Relaxed surfaces of MnIn2GaTi4 (Pmmm)

Miller indices refer to the conventional cell with roughly a = 5.8 Å, b = 5.8 Å, c = 4.2 Å. A slab's termination, or an adsorbate's site, needn't be the most stable one. Unless it was free, the lattice is the bulk crystal's, which may come from another functional.

A (010) slab (6 Ga, 12 In, 6 Mn and 24 Ti atoms), relaxed in r2SCAN with the first 16 atoms held:
48
Lattice="4.0624 0 0 0 11.7975 0 0 0 30.7931" pbc="T T F"
Ti 2.031 1.336 13.204
Ti 2.031 4.563 13.204
Ti 2.031 7.235 13.204
Ti 2.031 10.461 13.204
Mn 0 0 14.663
In 0 2.949 14.663
Mn 0 5.899 14.663
In 0 8.848 14.663
Ti 2.031 1.336 16.122
Ti 2.031 4.563 16.122
Ti 2.031 7.235 16.122
Ti 2.031 10.461 16.122
Ga 0 0 17.59
In 0 2.949 17.59
Ga 0 5.899 17.59
In 0 8.848 17.59
Ti 2.031 1.253 7.561
Ti 2.031 4.646 7.561
Ti 2.031 7.152 7.561
Ti 2.031 10.544 7.561
In 0 2.949 8.672
In 0 8.848 8.672
Mn 0 0 8.898
Mn 0 5.899 8.898
Ti 2.031 1.352 10.254
Ti 2.031 4.547 10.254
Ti 2.031 7.251 10.254
Ti 2.031 10.445 10.254
Ga 0 0 11.727
In 0 2.949 11.707
Ga 0 5.899 11.727
In 0 8.848 11.707
Ti 2.031 1.339 19.06
Ti 2.031 4.56 19.06
Ti 2.031 7.238 19.06
Ti 2.031 10.458 19.06
Mn 0 0 20.451
Mn 0 5.899 20.451
In 0 2.949 20.554
In 0 8.848 20.554
Ti 2.031 1.352 22.013
Ti 2.031 4.546 22.013
Ti 2.031 7.251 22.013
Ti 2.031 10.445 22.013
Ga 0 0 23.174
Ga 0 5.899 23.174
In 0 2.949 23.554
In 0 8.848 23.554

A (010) slab (6 Ga, 12 In, 6 Mn and 24 Ti atoms), relaxed in r2SCAN:
48
Lattice="4.0624 0 0 0 11.7975 0 0 0 32.2608" pbc="T T F"
In 0 8.827 7.255
Ga 0 5.958 7.712
Ti 2.031 7.268 8.792
Ti 2.031 10.384 8.814
Ti 2.031 4.627 8.917
Ti 2.031 1.157 9.069
In 0 2.929 10.141
In 0 8.826 10.256
Mn 0 5.898 10.388
Mn 0 11.773 10.358
Ti 2.031 4.541 11.746
Ti 2.031 7.222 11.731
Ti 2.031 10.481 11.65
Ti 2.031 1.371 11.786
Ga 0 0.014 13.2
In 0 2.962 13.199
Ga 0 5.9 13.209
In 0 8.868 13.173
Ti 2.031 10.478 14.64
Ti 2.031 1.36 14.718
Ti 2.031 4.572 14.699
Ti 2.031 7.25 14.655
Mn 0 0.015 16.126
Mn 0 5.914 16.135
In 0 8.87 16.108
In 0 2.971 16.153
Ti 2.031 7.259 17.543
Ti 2.031 1.352 17.606
Ti 2.031 4.579 17.62
Ti 2.031 10.471 17.562
Ga 0 0.002 19.052
In 0 2.969 19.087
Ga 0 5.913 19.061
In 0 8.861 19.062
Ti 2.031 1.324 20.53
Ti 2.031 7.27 20.475
Ti 2.031 10.441 20.515
Ti 2.031 4.582 20.61
Mn 0 0 21.873
Mn 0 5.875 21.903
In 0 2.928 22.005
In 0 8.829 22.121
Ti 2.031 7.057 23.191
Ti 2.031 10.527 23.345
Ti 2.031 4.487 23.446
Ti 2.031 1.371 23.47
Ga 0 0.061 24.549
In 0 2.93 25.006

A (110) slab (6 Ga, 12 In, 6 Mn and 24 Ti atoms), relaxed in r2SCAN with the first 16 atoms held:
48
Lattice="4.0624 0 0 0 16.6204 0 0 0 25.2826" pbc="T T F"
Ti 2.031 4.203 11.505
Ti 2.031 12.513 11.505
In 0 2.03 11.606
Ga 0 6.185 11.606
In 0 10.34 11.606
Ga 0 14.495 11.606
Ti 2.031 8.167 11.706
Ti 2.031 16.477 11.706
Ti 2.031 6.27 13.589
Ti 2.031 14.58 13.589
In 0 4.091 13.683
Mn 0 8.246 13.683
In 0 12.401 13.683
Mn 0 16.557 13.683
Ti 2.031 1.912 13.778
Ti 2.031 10.223 13.778
In 0 6.234 7.262
In 0 14.544 7.262
Ti 2.031 0.161 7.438
Ti 2.031 8.471 7.438
Ga 0 2.108 7.591
Ga 0 10.418 7.591
Ti 2.031 4.005 7.665
Ti 2.031 12.315 7.665
Ti 2.031 2.143 9.493
Mn 0 4.153 9.506
In 0 8.239 9.511
Ti 2.031 10.453 9.493
Mn 0 12.464 9.506
In 0 16.549 9.511
Ti 2.031 6.083 9.58
Ti 2.031 14.394 9.58
Ti 2.031 0.023 15.68
Ga 0 1.944 15.732
Ti 2.031 8.333 15.68
Ga 0 10.254 15.732
Ti 2.031 3.997 15.841
In 0 6.206 15.76
Ti 2.031 12.307 15.841
In 0 14.516 15.76
Ti 2.031 1.992 17.618
Ti 2.031 10.302 17.618
Mn 0 4.011 17.73
Mn 0 12.322 17.73
Ti 2.031 6.086 17.83
Ti 2.031 14.396 17.83
In 0 8.246 18.084
In 0 16.557 18.084

A (100) slab (2 Ga, 4 In, 2 Mn and 8 Ti atoms, net moment 1.9 μB), relaxed in r2SCAN with the first 6 atoms held:
16
Lattice="4.0624 0 0 0 5.8536 0 0 0 24.8843" pbc="T T F"
In 0 0 11.636
In 0 2.927 11.636
Ti 2.031 1.459 13.249
Ti 2.031 4.394 13.249
Mn 0 0 14.585
Ga 0 2.927 14.585
Ti 2.031 1.38 7.476
Ti 2.031 4.473 7.476
Ga 0 2.927 8.603
Mn 0 0 8.727
Ti 2.031 1.455 10.045
Ti 2.031 4.398 10.045
Ti 2.031 1.459 15.927
Ti 2.031 4.394 15.927
In 0 0 17.509
In 0 2.927 17.564

A (120) slab (6 Ga, 12 In, 6 Mn and 24 Ti atoms, net moment 0.4 μB), relaxed in r2SCAN with the first 19 atoms held:
48
Lattice="4.0624 0 0 0 13.1698 0 0 0 31.144" pbc="T T F"
Ti 2.031 3.358 12.594
Mn 0 5.203 13.307
Ga 0 11.788 13.307
Ti 2.031 0.468 14.028
Ti 2.031 7.049 14.02
In 0 2.561 14.618
In 0 9.146 14.618
Ti 2.031 4.655 15.208
Ti 2.031 11.244 15.215
Ga 0 6.504 15.929
Mn 0 13.089 15.929
Ti 2.031 1.765 16.642
Ti 2.031 8.354 16.649
In 0 3.862 17.24
In 0 10.447 17.24
Ti 2.031 5.96 17.837
Ti 2.031 12.541 17.83
Ga 0 1.22 18.55
Mn 0 7.805 18.55
Ti 2.031 1.294 7.525
Mn 0 2.711 8.338
Ti 2.031 4.42 8.901
In 0 6.524 9.143
Ti 2.031 11.007 9.055
In 0 13.086 9.172
Ti 2.031 8.546 9.974
Ti 2.031 2.043 10.065
Mn 0 10.5 10.729
Ga 0 3.961 10.766
Ti 2.031 5.761 11.402
Ti 2.031 12.365 11.405
In 0 1.237 11.987
In 0 7.813 11.955
Ti 2.031 9.906 12.509
Ti 2.031 3.067 19.27
Ti 2.031 9.662 19.253
In 0 5.198 19.885
In 0 11.766 19.87
Ti 2.031 0.64 20.452
Ti 2.031 7.331 20.55
Mn 0 2.455 21.061
Ga 0 9.085 21.105
Ti 2.031 10.913 21.774
Ti 2.031 4.385 21.887
In 0 6.481 22.583
In 0 12.926 22.629
Ti 2.031 1.919 22.879
Ga 0 3.651 23.448
